Relaxed crystal structures

In2TeO6 (P312), relaxed in r2SCAN+rVV10:
{"group": "P312", "cell": {"a": 5.295, "c": 4.531}, "sites": [["In", "1a", 0, 0, 0], ["In", "1d", "1/3", "2/3", 0.5], ["Te", "1f", "2/3", "1/3", 0.5], ["O", "6l", 0.3625, 0.0292, 0.2633]]}

BiInGeO6 (P312), relaxed in r2SCAN+rVV10:
{"group": "P312", "cell": {"a": 5.181, "c": 4.574}, "sites": [["In", "1a", 0, 0, 0], ["Ge", "1d", "1/3", "2/3", 0.5], ["Bi", "1f", "2/3", "1/3", 0.5], ["O", "6l", 0.3392, 0.9733, 0.2653]]}

InSnAsO6 (P312), relaxed in r2SCAN+rVV10:
{"group": "P312", "cell": {"a": 5.079, "c": 4.547}, "sites": [["In", "1a", 0, 0, 0], ["Sn", "1d", "1/3", "2/3", 0.5], ["As", "1f", "2/3", "1/3", 0.5], ["O", "6l", 0.3713, 0.0291, 0.271]]}

InAsO4 (I41/amd), relaxed in r2SCAN+rVV10:
{"group": "I4_1/amd", "origin": 2, "cell": {"a": 6.805, "c": 6.2}, "sites": [["In", "4a", 0, 0.75, 0.125], ["As", "4b", 0, 0.25, 0.375], ["O", "16h", 0, 0.4348, 0.1934]]}
